Relaxed surfaces of CoPt (P4/mmm)

Miller indices refer to the conventional cell with roughly a = 2.7 Å, c = 3.7 Å. A slab's termination, or an adsorbate's site, needn't be the most stable one. Unless it was free, the lattice is the bulk crystal's, which may come from another functional.

A (101) slab with H added as an adsorbate (Co8HPt8, net moment 19.4 μB), relaxed in RPBE with the first 8 atoms held:
17
Lattice="2.7116 4.6397 0 -2.7116 4.6397 0 0 0 20.8209" pbc="T T F"
Pt -1.356 5.38 5.855
Pt 1.356 5.38 5.855
Co 0 2.994 5.958
Co 0 7.634 5.958
Co 0 1.483 7.993
Co 0 6.122 7.993
Pt -1.356 3.804 8.095
Pt 1.356 3.804 8.095
Pt -1.356 6.825 10.245
Pt 1.356 6.814 10.229
Co -0.005 4.499 10.325
Co 0.005 9.139 10.325
Co 0.004 2.954 12.388
Pt 1.356 5.213 12.449
Co -0.004 7.594 12.388
Pt -1.356 5.263 12.495
H -1.356 3.763 13.391

A (101) slab with H added as an adsorbate (Co8HPt8, net moment 19.3 μB), relaxed in RPBE with the first 8 atoms held:
17
Lattice="2.7116 4.6397 0 -2.7116 4.6397 0 0 0 20.8209" pbc="T T F"
Pt -1.356 5.38 5.855
Pt 1.356 5.38 5.855
Co 0 2.994 5.958
Co 0 7.634 5.958
Co 0 1.483 7.993
Co 0 6.122 7.993
Pt -1.356 3.804 8.095
Pt 1.356 3.804 8.095
Pt -1.354 6.839 10.231
Pt 1.354 6.839 10.231
Co 0 4.523 10.315
Co 0 9.164 10.326
Co 0 3.036 12.369
Co 0 7.658 12.357
Pt -1.33 5.267 12.5
Pt 1.33 5.267 12.5
H 0 1.324 13.416

A (101) slab with H added as an adsorbate (Co8HPt8, net moment 19.5 μB), relaxed in RPBE with the first 8 atoms held:
17
Lattice="2.7116 4.6397 0 -2.7116 4.6397 0 0 0 20.8209" pbc="T T F"
Pt -1.356 5.38 5.855
Pt 1.356 5.38 5.855
Co 0 2.994 5.958
Co 0 7.634 5.958
Co 0 1.483 7.993
Co 0 6.122 7.993
Pt -1.356 3.804 8.095
Pt 1.356 3.804 8.095
Pt -1.358 6.824 10.236
Pt 1.358 6.824 10.236
Co 0 4.509 10.326
Co 0 9.145 10.322
Co 0 2.962 12.38
Co 0 7.627 12.355
Pt -1.376 5.252 12.505
Pt 1.376 5.252 12.505
H 0 4.551 13.454

A (101) slab with S added as an adsorbate (Co8Pt8S, net moment 18.7 μB), relaxed in RPBE with the first 8 atoms held:
17
Lattice="2.7116 4.6397 0 -2.7116 4.6397 0 0 0 20.8209" pbc="T T F"
Pt -1.356 5.38 5.855
Pt 1.356 5.38 5.855
Co 0 2.994 5.958
Co 0 7.634 5.958
Co 0 1.483 7.993
Co 0 6.122 7.993
Pt -1.356 3.804 8.095
Pt 1.356 3.804 8.095
Pt -1.356 6.782 10.214
Pt 1.356 6.811 10.229
Co 0.017 4.476 10.335
Co -0.017 9.115 10.335
Co 0.069 2.937 12.403
Co -0.069 7.577 12.403
Pt 1.356 5.244 12.46
Pt -1.356 5.266 12.496
S -1.356 3.485 14.01

A (101) slab with S added as an adsorbate (Co8Pt8S, net moment 18.5 μB), relaxed in RPBE with the first 8 atoms held:
17
Lattice="2.7116 4.6397 0 -2.7116 4.6397 0 0 0 20.8209" pbc="T T F"
Pt -1.356 5.38 5.855
Pt 1.356 5.38 5.855
Co 0 2.994 5.958
Co 0 7.634 5.958
Co 0 1.483 7.993
Co 0 6.122 7.993
Pt -1.356 3.804 8.095
Pt 1.356 3.804 8.095
Pt -1.356 6.829 10.212
Pt 1.356 6.784 10.213
Co -0.051 4.507 10.331
Co 0.05 9.146 10.331
Co -0.159 3.041 12.367
Pt 1.355 5.203 12.443
Co 0.158 7.681 12.367
Pt -1.356 5.389 12.572
S 1.355 2.751 13.932

A (101) slab with S added as an adsorbate (Co8Pt8S, net moment 18.8 μB), relaxed in RPBE with the first 8 atoms held:
17
Lattice="2.7116 4.6397 0 -2.7116 4.6397 0 0 0 20.8209" pbc="T T F"
Pt -1.356 5.38 5.855
Pt 1.356 5.38 5.855
Co 0 2.994 5.958
Co 0 7.634 5.958
Co 0 1.483 7.993
Co 0 6.122 7.993
Pt -1.356 3.804 8.095
Pt 1.356 3.804 8.095
Pt -1.351 6.79 10.232
Pt 1.351 6.79 10.232
Co 0 4.488 10.329
Co 0 9.12 10.326
Co 0 3.005 12.319
Co 0 7.562 12.398
Pt -1.341 5.298 12.537
Pt 1.341 5.298 12.537
S 0 8.927 14.124
